Relaxed structures: amorphous SiO2/HfO2 with an oxide layer of 50% V and 50% Yb

Each slab has the added oxide between SiO2 below and HfO2 above. Learned potentials melted, quenched and relaxed it. DFT then relaxed only its middle, for up to 12 steps.

A slab (Hf24O112Si24V4Yb4), relaxed in r2SCAN:
168
Lattice="10.5 0 0 0 10.5 0 0 0 30" pbc="T T F"
O 3.506 0.895 5.437
O 6.03 0.002 5.564
O 0.724 1.404 5.587
O 8.492 1.073 5.665
O 3.828 8.836 5.876
Si 4.524 10.298 6.1
Si 2.151 1.126 6.32
Si 9.848 1.529 6.444
O 1.508 7.546 6.437
Si 7.138 0.727 6.51
O 4.62 3.964 6.549
O 7.426 4.479 6.493
O 1.972 4.996 6.646
O 9.909 5.659 6.727
O 9.697 3.078 6.851
Si 2.565 8.672 6.92
O 1.912 10.171 7.042
O 6.497 2.115 7.08
Si 0.924 6.165 7.111
O 2.488 2.455 7.216
Si 6.124 3.7 7.152
Si 3.104 3.962 7.216
Si 8.919 4.444 7.199
O 4.598 0.019 7.738
O 7.571 10.186 7.693
O 9.974 0.565 7.757
O 3.237 8.404 8.394
Si 8.942 10.105 8.575
O 6.092 4.233 8.695
O 3.309 4.565 8.681
O 0.801 6.593 8.68
O 8.658 4.427 8.817
O 9.435 8.549 8.81
Si 4.135 9.627 9.023
Si 10.338 7.494 9.692
Si 7.334 4.385 9.752
O 3.093 0.032 9.909
O 4.489 2.344 9.94
O 8.794 0.298 10.015
Si 3.521 3.703 10.007
O 5.38 9.27 9.977
O 2.182 2.733 10.325
O 6.911 5.735 10.512
Si 3.224 1.479 10.559
O 9.247 6.764 10.686
O 0.811 8.276 10.732
O 7.764 3.362 10.935
O 3.985 4.617 11.213
Si 7.81 6.668 11.454
Si 6.03 9.307 11.468
Si 8.611 0.254 11.617
O 7.008 8.05 11.577
O 7.004 0.04 11.822
O 3.357 1.326 12.175
O 9.608 9.637 12.238
Si 8.59 3.158 12.334
Si 0.48 8.712 12.274
O 9.001 1.61 12.362
O 4.786 9.342 12.536
O 9.932 4.044 12.557
O 1.842 5.02 12.662
Si 3.456 5.012 12.696
O 1.842 9.589 12.718
O 7.858 6.158 13.009
O 4.176 6.341 13.085
O 0.178 7.602 13.345
Si 2.936 2.207 13.52
O 1.389 2.585 13.516
Si 0.762 4.131 13.509
V 3.374 9.864 13.492
O 7.617 3.555 13.569
O 3.798 3.612 13.693
Si 7.571 5.021 14.264
O 3.417 0.947 14.477
Yb 5.239 7.201 14.646
O 7.02 8.441 14.596
Yb 9.034 7.768 14.653
O 3.525 8.863 14.767
O 6.122 5.235 14.928
O 0.651 4.662 15.001
O 8.76 5.473 15.23
O 8.807 9.787 15.717
O 3.792 6.144 15.835
O 5.884 0.052 15.859
O 1.094 0.136 16.012
Yb 4.316 4.022 16.11
O 1.313 7.282 16.168
V 6.904 9.334 16.222
O 2.679 2.667 16.448
Hf 10.39 5.658 16.631
O 5.726 8.031 16.627
V 10.078 0.149 16.663
Yb 3.835 0.798 16.722
O 9.158 7.357 16.691
O 5.281 2.355 16.861
O 9.527 1.726 16.957
V 2.618 6.603 16.995
O 1.933 5.09 17.376
O 10.359 4.178 18.139
O 7.286 9.381 18.137
O 4.283 9.73 18.202
O 10.172 9.689 18.188
Hf 1.994 3.076 18.312
O 4.079 4.23 18.325
O 3.609 7.114 18.372
O 7.3 1.555 18.518
O 7.305 4.029 18.549
O 0.188 6.733 18.453
O 7.223 6.894 18.582
Hf 9.012 7.853 18.689
Hf 5.489 8.006 18.694
O 3.403 1.64 18.797
Hf 8.987 2.682 18.812
Hf 5.638 2.76 18.835
O 0.649 1.74 19.013
Hf 7.283 0.137 19.936
Hf 0.175 0.061 19.992
Hf 3.877 0.054 19.962
Hf 0.283 5.436 20.003
Hf 7.219 5.423 20.004
Hf 3.65 5.475 20.003
O 5.382 6.523 20.127
O 5.547 1.248 20.223
O 2.027 3.924 20.211
O 8.993 1.231 20.262
O 9.008 6.483 20.256
O 2.018 9.772 20.343
O 1.985 6.422 20.373
O 5.582 9.216 20.381
O 8.991 9.204 20.371
O 9.095 3.948 20.451
O 5.529 4.013 20.481
O 0.278 5.141 22.076
O 3.763 5.142 22.076
O 7.268 5.141 22.072
O 0.277 10.393 22.08
O 3.772 10.391 22.084
O 7.275 10.392 22.086
O 0.277 2.615 22.279
O 3.775 2.615 22.277
O 7.279 2.616 22.274
O 0.271 7.867 22.272
O 3.77 7.866 22.278
O 7.272 7.865 22.269
Hf 2.025 3.732 22.565
Hf 5.525 3.731 22.558
Hf 9.028 3.73 22.561
Hf 2.021 8.983 22.565
Hf 5.522 8.983 22.568
Hf 9.023 8.983 22.564
Hf 0.277 1.144 23.668
Hf 3.776 1.146 23.668
Hf 7.278 1.148 23.668
Hf 0.271 6.397 23.662
Hf 3.768 6.393 23.662
Hf 7.27 6.396 23.657
O 2.022 5.103 24.038
O 5.518 5.102 24.027
O 9.021 5.105 24.028
O 2.024 10.352 24.04
O 5.525 10.353 24.041
O 9.03 10.352 24.038
O 2.028 2.295 24.095
O 5.529 2.295 24.087
O 9.026 2.296 24.095
O 2.017 7.545 24.091
O 5.523 7.543 24.09
O 9.018 7.545 24.089

A slab (Hf24O112Si24V4Yb4), relaxed in r2SCAN:
168
Lattice="10.5 0 0 0 10.5 0 0 0 29" pbc="T T F"
O 4.682 3.587 5.038
O 3.889 1.062 5.122
O 7.399 4.626 5.15
O 5.248 6.187 5.115
O 4.439 8.883 5.212
O 2.062 2.992 5.475
Si 5.783 4.693 5.533
O 0.279 1.008 5.555
O 9.86 3.636 5.726
Si 3.622 2.554 5.761
O 8.658 9.953 5.811
O 9.553 6.292 5.884
Si 5.192 7.603 5.91
Si 4.602 10.347 5.919
Si 0.587 2.57 6.047
O 6.201 0.14 6.087
Si 8.778 4.847 6.05
O 6.732 8.081 6.187
O 0.325 8.695 6.322
Si 10.162 10.208 6.352
Si 7.301 9.563 6.59
Si 10.303 7.266 6.975
O 5.727 4.439 7.126
O 4.367 7.405 7.28
O 3.867 2.398 7.381
O 4.069 10.345 7.465
O 8.222 4.952 7.597
O 1.017 6.368 7.591
O 0.714 2.523 7.662
O 10.142 0.188 7.906
O 9.318 7.638 8.22
O 7.586 9.566 8.192
Si 6.739 4.906 8.283
Si 4.22 1.172 8.407
Si 10.347 1.604 8.673
O 3.292 5.674 8.812
Si 4.479 6.776 8.754
O 8.82 2.105 8.932
O 6.001 6.2 8.887
Si 1.733 6.091 8.992
Si 8.482 8.647 9.18
O 2.921 0.802 9.387
O 5.374 1.631 9.414
O 6.809 3.839 9.521
O 1.752 7.621 9.695
O 1.054 4.873 9.785
O 0.669 1.776 10.055
Si 8.117 2.957 10.098
O 4.304 7.655 10.111
O 7.452 7.965 10.244
O 9.498 9.458 10.166
Si 2.246 1.618 10.629
O 9.12 4.1 10.581
O 3.344 2.829 10.845
Si 2.876 8.013 10.803
Hf 5.273 3.004 11.008
Si 0.041 4.681 11.054
O 7.365 2.142 11.252
O 10.255 6.286 11.347
O 3.212 9.404 11.53
O 5.016 4.863 11.703
Si 6.951 8.285 11.75
Si 9.634 9.571 11.771
O 5.857 9.508 11.877
O 2.36 6.954 12.02
O 1.937 1.112 12.116
O 9.6 0.579 12.289
O 0.598 3.875 12.298
Si 0.713 7.103 12.331
O 0.391 8.682 12.286
O 6.412 7.013 12.542
O 8.242 9.021 12.479
Si 4.398 9.582 12.657
O 5.801 2.46 13.073
Hf 4.709 6.199 13.126
Yb 7.622 0.94 13.184
Yb 0.434 1.974 13.223
O 4.479 0.319 13.636
O 4.225 8.229 13.569
O 0.243 6.47 13.76
O 8.862 2.267 14.198
O 4.291 4.42 14.215
V 5.669 3.512 14.417
O 7.018 4.581 14.566
O 2.703 6.58 14.641
O 0.356 0.602 15.079
V 1.164 6.163 15.181
O 5.291 6.594 15.182
O 7.57 0.107 15.294
O 1.208 4.48 15.649
Yb 4.402 0.682 15.701
Hf 3.898 7.984 15.693
O 2.639 9.597 15.751
O 5.47 2.623 15.941
O 2.558 1.624 15.995
Si 1.591 0.336 16.099
Yb 9.174 1.471 16.067
Hf 6.96 5.931 16.065
O 7.692 7.737 16.117
O 0.439 7.191 16.311
O 5.263 9.289 16.357
Hf 7.206 9.446 16.924
O 3.152 6.869 17.224
O 0.196 2.7 17.335
V 1.345 3.901 17.375
O 6.013 4.906 17.509
O 8.483 5.549 17.457
O 0.92 0.029 17.559
O 7.961 0.77 17.766
Hf 4.916 3.174 17.888
O 4.666 1.142 17.962
O 2.991 3.646 17.961
Hf 9.888 6.865 18.094
O 0.779 5.28 18.205
O 8.73 8.536 18.407
V 2.583 7.263 18.817
O 6.212 9.028 18.866
O 0.929 8.073 19
O 8.856 3.346 19.246
Hf 7.554 4.807 19.177
O 3.538 8.599 19.186
O 6.316 3.138 19.301
Hf 7.957 1.666 19.509
Hf 0.896 10.12 19.475
Hf 4.588 10.317 19.464
O 2.798 6.091 19.95
O 9.122 6.362 19.885
O 2.629 0.471 19.97
O 9.695 0.577 20.013
O 6.473 6.401 19.976
Hf 7.573 8.077 19.967
O 6.227 0.715 20.142
O 0.895 4.565 21.659
O 4.394 4.564 21.658
O 7.889 4.566 21.661
O 0.905 9.815 21.655
O 4.406 9.814 21.659
O 7.901 9.816 21.655
O 0.898 1.844 21.849
O 4.399 1.843 21.855
O 7.898 1.847 21.852
O 0.899 7.093 21.853
O 4.401 7.094 21.855
O 7.9 7.094 21.854
Hf 2.648 0.73 22.139
Hf 6.149 0.73 22.142
Hf 9.648 0.731 22.134
Hf 2.649 5.98 22.139
Hf 6.148 5.979 22.143
Hf 9.648 5.98 22.141
Hf 0.895 3.315 23.242
Hf 4.395 3.318 23.244
Hf 7.895 3.316 23.245
Hf 0.902 8.568 23.241
Hf 4.403 8.567 23.245
Hf 7.902 8.567 23.242
O 2.644 4.615 23.616
O 6.139 4.612 23.619
O 9.641 4.612 23.615
O 2.653 9.866 23.616
O 6.154 9.863 23.618
O 9.651 9.863 23.608
O 2.643 2.172 23.664
O 6.147 2.169 23.669
O 9.648 2.169 23.666
O 2.651 7.424 23.664
O 6.153 7.42 23.67
O 9.652 7.421 23.669

A slab (Hf24O112Si24V4Yb4), relaxed in r2SCAN:
168
Lattice="10.5 0 0 0 10.5 0 0 0 30" pbc="T T F"
O 6.337 0.711 5.528
O 6.951 3.549 5.458
O 4.456 2.57 5.829
O 8.089 6.135 5.784
O 9.718 8.455 5.841
Si 6.037 2.273 5.97
O 7.079 8.586 6.01
O 1.895 8.942 5.992
O 0.237 0.528 6.135
Si 7.242 4.876 6.43
Si 8.378 7.651 6.376
Si 0.393 9.435 6.434
Si 6.135 9.835 6.449
O 2.039 2.406 6.465
O 3.613 6.975 6.52
O 4.548 9.423 6.5
O 5.799 5.492 6.824
Si 3.227 8.515 6.847
Si 0.662 1.818 7.041
O 9.952 2.892 6.956
Si 3.451 2.865 7.084
O 3.433 4.455 7.366
Si 4.321 5.8 7.39
O 6.229 2.314 7.567
O 8.01 4.345 7.775
O 6.647 10.227 7.947
O 8.595 7.397 7.963
O 0.296 9.447 8.047
Si 8.977 3.139 8.239
O 2.76 8.645 8.421
O 3.767 2.085 8.502
Si 6.831 1.205 8.568
O 0.946 1.65 8.652
O 8.358 1.677 8.67
O 4.397 6.359 8.887
Si 1.286 8.733 9.109
O 0.512 7.299 9.285
Si 9.365 7.464 9.403
O 9.821 3.541 9.547
O 5.965 1.317 9.906
Si 4.379 1.676 9.946
Si 0.612 2.629 9.943
O 1.765 3.742 10.206
O 9.345 8.881 10.246
O 8.502 6.462 10.367
Si 4.398 6.729 10.448
O 3.622 0.38 10.5
O 1.606 9.315 10.585
O 4.055 8.267 10.792
O 4.27 2.89 11.002
O 5.901 6.5 10.986
O 3.289 5.774 11.113
Si 3.119 9.513 11.184
O 0.365 1.76 11.275
Si 2.063 4.782 11.418
Si 7.377 6.814 11.51
O 0.731 5.588 11.821
Si 9.196 8.885 11.88
O 7.656 8.339 12.039
O 9.46 10.357 12.439
Si 3.911 3.026 12.568
Si 10.361 1.194 12.714
O 2.533 3.879 12.709
O 10.165 7.821 12.681
O 7.607 5.884 12.815
O 3.068 9.645 12.795
O 3.707 1.602 13.241
Si 0.434 6.461 13.162
O 5.123 3.862 13.261
O 1.181 0.736 13.622
Si 2.77 0.398 13.789
O 9.716 2.167 13.779
O 9.951 5.514 14.15
O 1.726 6.595 14.076
V 8.246 5.922 14.438
O 5.134 5.978 14.682
O 6.239 2.323 14.806
V 5.435 4.109 14.971
O 8.375 7.417 15.212
O 7.332 4.78 15.27
O 2.967 0.325 15.363
O 4.809 8.703 15.448
Yb 0.133 1.734 15.675
O 3.937 3.96 15.652
Yb 1.82 5.387 15.791
V 4.821 7.109 15.951
O 8.635 2.096 16.241
V 6.978 1.929 16.292
O 1.032 3.519 16.622
O 6.556 0.251 16.72
Yb 9.628 8.482 16.726
O 0.202 10.311 16.718
O 3.259 6.773 16.77
O 0.502 6.798 16.855
O 6.171 6.901 16.943
Yb 4.248 10.234 16.853
O 6.179 3.324 17.055
O 2.768 9.12 18.172
Hf 1.795 7.26 18.323
O 2.485 1.614 18.366
O 8.061 8.676 18.358
O 4.977 1.107 18.456
O 10.45 1.761 18.588
Hf 1.4 3.305 18.623
O 2.156 5.232 18.552
O 7.922 5.345 18.605
O 5.402 8.831 18.572
Hf 1.21 0.046 18.728
O 7.563 1.842 18.745
O 0.246 8.647 18.675
O 5.297 5.315 18.839
Hf 6.622 7.03 18.919
Hf 6.7 10.466 18.865
Hf 6.682 3.735 18.984
Hf 3.935 1.641 20.044
O 2.943 7.134 20.042
Hf 9.134 1.79 20.095
O 2.879 3.416 20.122
Hf 3.789 5.237 20.081
Hf 9.312 8.693 20.117
Hf 4.048 8.852 20.103
Hf 9.253 5.341 20.176
O 0.147 3.716 20.277
O 8.175 10.437 20.267
O 2.802 10.469 20.305
O 8.139 3.588 20.448
O 8.092 7.08 20.403
O 0.143 0.012 20.499
O 5.377 3.34 20.492
O 0.141 6.868 20.458
O 5.418 7.163 20.572
O 5.451 10.481 20.587
O 4.266 1.762 22.178
O 9.518 1.761 22.171
O 4.267 5.261 22.178
O 9.518 5.262 22.172
O 4.268 8.761 22.177
O 9.518 8.761 22.173
O 1.545 1.756 22.373
O 6.793 1.757 22.373
O 1.545 5.257 22.371
O 6.794 5.257 22.372
O 1.546 8.757 22.369
O 6.796 8.756 22.373
Hf 0.433 0.006 22.657
Hf 5.682 0.005 22.662
Hf 0.433 3.507 22.656
Hf 5.681 3.507 22.662
Hf 0.432 7.006 22.655
Hf 5.682 7.007 22.662
Hf 3.018 1.755 23.762
Hf 8.27 1.756 23.757
Hf 3.017 5.256 23.762
Hf 8.269 5.256 23.758
Hf 3.017 8.755 23.76
Hf 8.27 8.755 23.759
O 4.313 0.008 24.134
O 9.565 0.01 24.129
O 4.314 3.508 24.136
O 9.565 3.508 24.128
O 4.313 7.009 24.135
O 9.566 7.009 24.13
O 1.873 0.006 24.184
O 7.125 0.006 24.185
O 1.872 3.507 24.184
O 7.125 3.507 24.184
O 1.872 7.006 24.183
O 7.124 7.006 24.186

A slab (Hf24O112Si24V4Yb4), relaxed in r2SCAN:
168
Lattice="10.5 0 0 0 10.5 0 0 0 30" pbc="T T F"
O 7.549 8.555 5.437
O 9.002 6.321 5.618
O 10.416 8.448 5.574
O 5.518 10.246 5.781
O 6.22 2.295 5.969
Si 8.935 7.883 5.978
O 3.552 1.296 6.078
O 8.865 1.651 6.162
O 2.024 6.709 6.231
O 2.268 9.375 6.19
O 0.997 1.225 6.307
O 8.237 4.099 6.428
O 0.493 4.634 6.377
Si 5.123 1.172 6.459
Si 1.264 8.144 6.477
Si 6.49 9.203 6.516
Si 9.44 5.14 6.647
Si 2.34 0.419 6.713
Si 7.66 2.62 6.681
Si 10.136 1.412 7.132
Si 1.809 5.321 7.097
O 3.163 4.462 7.399
O 5.609 8.139 7.371
O 8.773 8.165 7.587
O 7.305 10.165 7.564
O 9.89 0.076 8.01
O 0.75 8.021 8.027
O 5.156 1.197 8.097
O 9.471 5.821 8.124
O 10.246 2.674 8.16
O 2.434 0.303 8.322
O 7.465 2.416 8.285
Si 8.641 9.618 8.289
O 1.423 5.681 8.65
O 5.323 3.706 8.797
Si 4.047 4.688 8.791
O 4.529 6.225 8.803
Si 0.167 6.698 8.823
Si 5.025 7.752 8.847
Si 6.013 2.256 8.994
O 3.753 8.69 9.264
Si 2.838 10.004 9.693
Si 10.4 2.88 9.753
O 1.498 3.053 9.823
O 6.316 7.801 9.809
O 8.27 9.838 9.869
O 6.485 1.474 10.345
O 3.495 4.5 10.336
O 9.741 4.237 10.382
O 10.439 6.783 10.394
O 1.5 9.463 10.495
O 3.606 0.613 10.632
O 9.96 1.742 10.787
Si 7.296 0.166 10.929
Si 2.271 3.728 11.042
Si 10.352 5.416 11.298
Si 6.178 8.035 11.42
O 6.19 9.66 11.553
O 1.394 4.968 11.745
O 4.817 7.345 11.84
Si 0.84 9.18 11.989
Si 3.66 1.339 12.112
O 2.557 2.583 12.111
O 8.238 0.564 12.192
O 7.461 7.442 12.2
O 9.893 8.443 12.207
Si 9.727 1.177 12.299
O 4.98 2.265 12.503
O 0.447 0.15 12.603
O 9.503 5.832 12.577
Yb 3.192 6.511 12.675
O 1.924 8.302 12.796
Si 8.912 7.343 12.874
O 3.367 0.283 13.225
O 9.729 2.251 13.535
V 4.933 3.34 13.944
O 3.813 4.734 13.894
O 6.377 4.028 14.321
O 3.687 7.361 14.473
O 8.831 7.449 14.488
Yb 2.97 9.338 14.594
V 9.37 2.212 15.297
O 4.691 2.392 15.353
O 7.748 2.245 15.629
O 6.335 7.132 15.594
O 1.033 8.834 15.689
Hf 3.669 5.908 15.838
O 9.825 0.618 15.928
O 4.653 9.791 15.95
O 2.135 0.626 16.018
O 1.82 5.426 15.96
V 8.102 6.969 16.03
O 10.122 3.445 16.149
V 0.756 10.256 16.496
Hf 6.302 3.519 16.646
O 7.459 5.265 16.677
O 4.786 4.693 16.817
O 9.452 6.338 16.956
Hf 5.622 8.389 16.954
Yb 4.031 1.002 17.063
O 7.855 8.413 17.076
O 3.86 7.415 17.245
Hf 0.628 4.883 17.399
O 5.361 2.277 17.981
O 1.782 3.486 18.25
O 0.867 9.894 18.195
O 6.093 9.783 18.45
O 7.225 3.614 18.526
O 1.289 6.553 18.487
O 6.334 6.936 18.634
Hf 7.941 5.462 18.679
Yb 2.541 8.335 18.704
O 3.52 10.264 18.713
O 9.823 4.859 19.113
Hf 7.781 8.806 19.183
O 9.007 10.251 19.637
O 8.879 7.187 19.66
Hf 5.724 3.045 19.91
O 4.184 4.621 19.931
Hf 2.49 3.241 20.045
Hf 0.201 6.411 20.137
O 4.056 8.127 20.136
Hf 5.005 10.288 20.123
O 4.004 1.898 20.156
Hf 5.124 6.433 20.198
Hf 0.329 10.329 20.18
O 1.115 8.45 20.511
O 6.446 1.3 20.606
O 1.321 1.507 20.572
O 6.715 5.059 20.554
O 1.497 4.937 20.712
O 6.542 8.623 20.702
O 0.083 3.199 22.258
O 5.331 3.196 22.268
O 0.083 6.691 22.257
O 5.332 6.692 22.267
O 0.086 10.191 22.257
O 5.336 10.192 22.266
O 2.61 3.187 22.459
O 7.857 3.191 22.463
O 2.611 6.687 22.462
O 7.859 6.69 22.463
O 2.613 10.188 22.456
O 7.86 10.19 22.458
Hf 1.501 1.436 22.742
Hf 1.497 4.938 22.745
Hf 1.5 8.436 22.742
Hf 6.748 1.439 22.751
Hf 6.745 4.941 22.753
Hf 6.749 8.441 22.751
Hf 9.335 3.19 23.845
Hf 9.336 6.688 23.846
Hf 4.083 10.186 23.849
Hf 9.337 10.189 23.843
Hf 4.081 3.186 23.852
Hf 4.082 6.686 23.852
O 0.13 1.442 24.212
O 5.378 1.44 24.223
O 0.129 4.942 24.219
O 5.376 4.941 24.226
O 0.131 8.439 24.214
O 5.378 8.439 24.223
O 2.936 1.435 24.273
O 8.191 1.439 24.273
O 2.935 4.935 24.275
O 8.189 4.94 24.276
O 2.936 8.438 24.273
O 8.19 8.441 24.274

A slab (Hf24O112Si24V4Yb4), relaxed in r2SCAN:
168
Lattice="10.5 0 0 0 10.5 0 0 0 30" pbc="T T F"
O 5.884 4.93 5.405
O 6.747 2.186 5.492
O 7.482 9.965 5.558
O 4.007 6.961 5.69
O 6.456 7.503 5.703
O 4.28 2.982 5.854
O 2.08 8.963 5.898
O 2.395 1.121 5.974
O 1.597 6.34 6.027
Si 5.82 3.424 6.061
O 1.711 3.65 6.058
Si 5.43 6.338 6.133
Si 7.099 0.85 6.358
Si 2.645 7.499 6.379
O 8.898 7.745 6.416
Si 7.484 8.54 6.369
Si 2.865 2.581 6.494
O 9.919 5.189 6.477
Si 1.023 4.974 6.669
Si 1.762 10.338 6.728
O 0.201 0.15 7.058
O 5.765 0.5 7.258
Si 9.241 6.435 7.306
O 8.332 1.097 7.378
O 6.34 3.605 7.602
O 5.428 6.012 7.748
O 7.07 8.876 7.918
O 7.943 5.783 7.998
O 2.886 7.628 7.984
O 3.097 2.569 8.094
Si 9.657 0.679 8.188
O 2.472 10.2 8.172
O 1.308 4.886 8.271
Si 6.574 5.019 8.385
O 10.321 6.966 8.428
Si 6.027 9.979 8.508
Si 3.154 8.936 8.906
O 10.076 2.051 8.982
O 4.735 9.194 9.036
O 9.33 10.021 9.272
Si 0.51 5.791 9.386
Si 3.089 2.645 9.699
O 6.791 0.11 9.762
O 6.67 4.757 9.969
O 10.14 4.564 10.07
Si 0.033 2.966 10.231
O 3.874 1.331 10.319
O 1.617 2.708 10.339
O 3.78 3.966 10.403
O 2.54 8.848 10.359
Si 8.114 9.848 10.356
O 1.244 6.577 10.581
O 7.843 8.26 10.706
Si 1.633 7.981 11.355
O 9.912 2.48 11.636
Si 6.883 4.743 11.568
O 8.385 0.073 11.729
Si 4.023 1.082 11.923
Si 4.079 4.127 12.003
O 0.441 8.796 11.987
O 7.836 5.975 12.099
O 7.423 3.311 12.155
O 5.43 4.971 12.225
Si 7.479 7.638 12.172
O 2.546 0.604 12.456
O 4.426 2.591 12.511
O 2.75 7.528 12.5
O 5.989 7.836 12.646
O 5.128 0.158 12.671
Si 8.904 2.848 12.853
O 2.964 4.89 12.89
Yb 9.648 9.911 13.172
O 8.566 8.044 13.338
Si 2.403 6.29 13.525
O 8.51 1.562 13.736
O 9.371 4.082 13.72
Yb 6.382 1.481 13.856
O 0.869 6.233 13.877
Yb 4.623 8.584 13.992
Yb 9.34 6.064 14.051
V 2.228 0.681 14.2
O 0.663 0.192 14.474
O 2.568 2.399 14.47
O 3.261 6.861 14.824
O 3.33 10.105 14.857
O 5.131 2.488 15.257
O 5.903 8.678 15.658
O 6.953 0.74 15.903
O 8.196 6.457 15.912
V 3.475 2.795 15.967
O 6.91 4.129 16.312
O 2.731 4.31 16.435
Hf 2.822 6.271 16.742
O 10.059 1.531 16.778
O 2.636 1.632 16.849
O 0.32 6.637 16.764
Hf 6.5 2.347 17.043
O 4.698 6.129 16.999
Hf 6.896 9.461 17.088
V 9.242 7.005 17.203
O 8.809 8.709 17.187
Hf 6.568 5.757 17.289
O 4.649 2.708 17.639
V 9.963 2.185 18.225
O 8.291 2.899 18.312
O 8.457 5.962 18.404
O 2.512 7.297 18.388
O 6.482 7.845 18.382
O 6.429 0.541 18.467
O 1.027 3.034 18.625
Hf 3.08 2.252 18.83
O 6.171 4.512 18.938
O 2.456 0.458 19.188
O 9.926 0.862 19.4
O 3.169 4.195 19.604
Hf 8.015 4.26 19.954
O 9.88 4.473 20.091
Hf 2.925 7.666 20.24
O 4.514 8.909 20.237
O 4.641 2.182 20.29
Hf 6.127 0.808 20.425
Hf 6.098 7.762 20.367
Hf 1.042 0.466 20.466
Hf 1.234 4.219 20.462
Hf 4.929 4.364 20.523
O 4.534 6.318 20.515
O 7.244 2.482 20.874
O 7.121 5.815 20.948
O 7.047 9.492 20.932
O 1.803 2.322 20.986
O 1.885 6.008 20.997
O 1.762 9.195 20.981
O 0.613 0.657 22.582
O 5.865 0.654 22.585
O 0.61 4.144 22.593
O 5.861 4.144 22.587
O 0.612 7.643 22.582
O 5.863 7.644 22.58
O 3.138 0.647 22.773
O 8.388 0.65 22.781
O 3.134 4.143 22.787
O 8.385 4.147 22.79
O 3.134 7.641 22.771
O 8.385 7.649 22.778
Hf 2.018 2.394 23.073
Hf 7.27 2.398 23.075
Hf 2.018 5.891 23.072
Hf 7.27 5.896 23.069
Hf 2.022 9.395 23.06
Hf 7.273 9.399 23.068
Hf 4.604 0.644 24.164
Hf 9.857 0.648 24.167
Hf 4.605 4.142 24.169
Hf 9.854 4.146 24.176
Hf 4.603 7.641 24.159
Hf 9.854 7.647 24.165
O 0.646 2.394 24.546
O 5.894 2.396 24.544
O 0.644 5.899 24.543
O 5.894 5.896 24.536
O 0.646 9.399 24.527
O 5.893 9.395 24.531
O 3.454 2.39 24.599
O 8.706 2.397 24.603
O 3.455 5.897 24.595
O 8.704 5.902 24.597
O 3.455 9.392 24.585
O 8.707 9.398 24.596
